Relaxed structures: Re(0001) on NbC(001) (rock salt structure)

The metal film is strained to fit the substrate, and the learned potential PET-MAD placed it. DFT then relaxed the substrate's upper half and the film's two nearest planes, with the rest of the film rigid.

The substrate's slab alone (40 C and 40 Nb atoms), relaxed in r2SCAN+rVV10:
80
Lattice="3.1645 9.4936 0 -9.4936 3.1645 0 0 0 26.7082" pbc="T T F"
C -6.33 3.163 5.5
C -3.165 3.163 5.5
C -0.001 3.163 5.5
C -6.33 6.328 5.5
C -3.165 6.328 5.5
C -0.001 6.328 5.5
C -6.33 9.492 5.5
C -3.165 9.492 5.5
C -0.001 9.492 5.5
C 3.164 9.492 5.5
Nb -4.747 1.582 5.676
Nb -1.583 1.582 5.676
Nb -7.912 4.746 5.676
Nb -4.747 4.746 5.676
Nb -1.583 4.746 5.676
Nb 1.582 4.746 5.676
Nb -4.747 7.911 5.676
Nb -1.583 7.911 5.676
Nb 1.582 7.911 5.676
Nb -4.747 11.075 5.676
Nb 0 0 7.774
C -4.747 1.582 7.774
C -1.582 1.582 7.774
Nb -6.329 3.164 7.774
Nb -3.164 3.164 7.774
Nb 0 3.164 7.774
C -7.911 4.747 7.774
C -4.747 4.747 7.774
C -1.582 4.747 7.774
C 1.582 4.747 7.774
Nb -6.329 6.329 7.774
Nb -3.165 6.329 7.774
Nb 0 6.329 7.774
C -4.747 7.911 7.774
C -1.582 7.911 7.774
C 1.582 7.911 7.774
Nb -6.329 9.494 7.774
Nb -3.164 9.494 7.774
Nb 0 9.494 7.774
C -4.747 11.076 7.774
Nb -1.583 1.581 9.941
Nb -7.913 4.745 9.941
Nb -4.748 4.745 9.941
Nb -1.583 4.745 9.941
Nb 1.581 4.745 9.941
Nb -4.748 7.91 9.941
Nb -1.583 7.91 9.941
Nb 1.581 7.91 9.941
Nb -4.748 11.074 9.941
Nb -1.583 11.074 9.941
C -6.33 3.163 10.056
C -3.166 3.163 10.056
C -0.001 3.163 10.056
C -6.33 6.328 10.056
C -3.166 6.327 10.056
C -0.001 6.327 10.056
C -6.33 9.492 10.056
C -3.166 9.492 10.056
C -0.001 9.492 10.056
C 3.163 9.492 10.056
Nb -6.33 3.163 12.106
Nb -3.166 3.163 12.106
Nb -0.001 3.163 12.106
Nb -6.33 6.328 12.106
Nb -3.166 6.328 12.106
Nb -0.001 6.328 12.106
Nb -6.33 9.492 12.106
Nb -3.166 9.492 12.106
Nb -0.001 9.492 12.106
Nb 3.163 9.492 12.106
C -1.583 1.581 12.273
C -7.913 4.745 12.273
C -4.748 4.745 12.273
C -1.583 4.745 12.273
C 1.581 4.745 12.273
C -4.748 7.91 12.273
C -1.583 7.91 12.273
C 1.581 7.91 12.273
C -4.748 11.074 12.273
C -1.583 11.074 12.273

The strained film alone (60 Re atoms), relaxed in r2SCAN+rVV10:
60
Lattice="3.1645 9.4936 0 -9.4936 3.1645 0 0 0 26.7082" pbc="T T F"
Re -0.804 0.443 14.677
Re 0.673 2.763 14.677
Re -2.07 2.974 14.677
Re -4.812 3.185 14.677
Re -7.555 3.396 14.677
Re -0.593 5.295 14.677
Re -3.335 5.506 14.677
Re -6.078 5.717 14.677
Re 0.884 7.616 14.677
Re -1.859 7.827 14.677
Re -4.601 8.038 14.677
Re -7.344 8.249 14.677
Re -0.382 10.147 14.677
Re -3.124 10.358 14.677
Re -5.867 10.569 14.677
Re -2.121 1.366 16.753
Re -0.644 3.687 16.753
Re -3.387 3.898 16.753
Re -6.129 4.109 16.753
Re -8.872 4.32 16.753
Re 0.833 6.007 16.753
Re -1.91 6.218 16.753
Re -4.653 6.429 16.753
Re -7.395 6.64 16.753
Re 2.309 8.328 16.753
Re -0.433 8.539 16.753
Re -3.176 8.75 16.753
Re -5.918 8.961 16.753
Re -1.699 11.071 16.753
Re -4.442 11.282 16.753
Re -0.827 0.431 19.029
Re 0.65 2.752 19.029
Re -2.093 2.963 19.029
Re -4.835 3.174 19.029
Re -7.578 3.385 19.029
Re -0.616 5.283 19.029
Re -3.358 5.494 19.029
Re -6.101 5.705 19.029
Re 0.861 7.604 19.029
Re -1.882 7.815 19.029
Re -4.624 8.026 19.029
Re -7.367 8.237 19.029
Re -0.405 10.136 19.029
Re -3.147 10.347 19.029
Re -5.89 10.558 19.029
Re -2.163 1.345 21.254
Re -0.686 3.666 21.254
Re -3.429 3.877 21.254
Re -6.171 4.088 21.254
Re -8.914 4.299 21.254
Re 0.791 5.987 21.254
Re -1.952 6.198 21.254
Re -4.695 6.409 21.254
Re -7.437 6.62 21.254
Re 2.267 8.307 21.254
Re -0.475 8.518 21.254
Re -3.218 8.729 21.254
Re -5.961 8.94 21.254
Re -1.741 11.05 21.254
Re -4.484 11.261 21.254
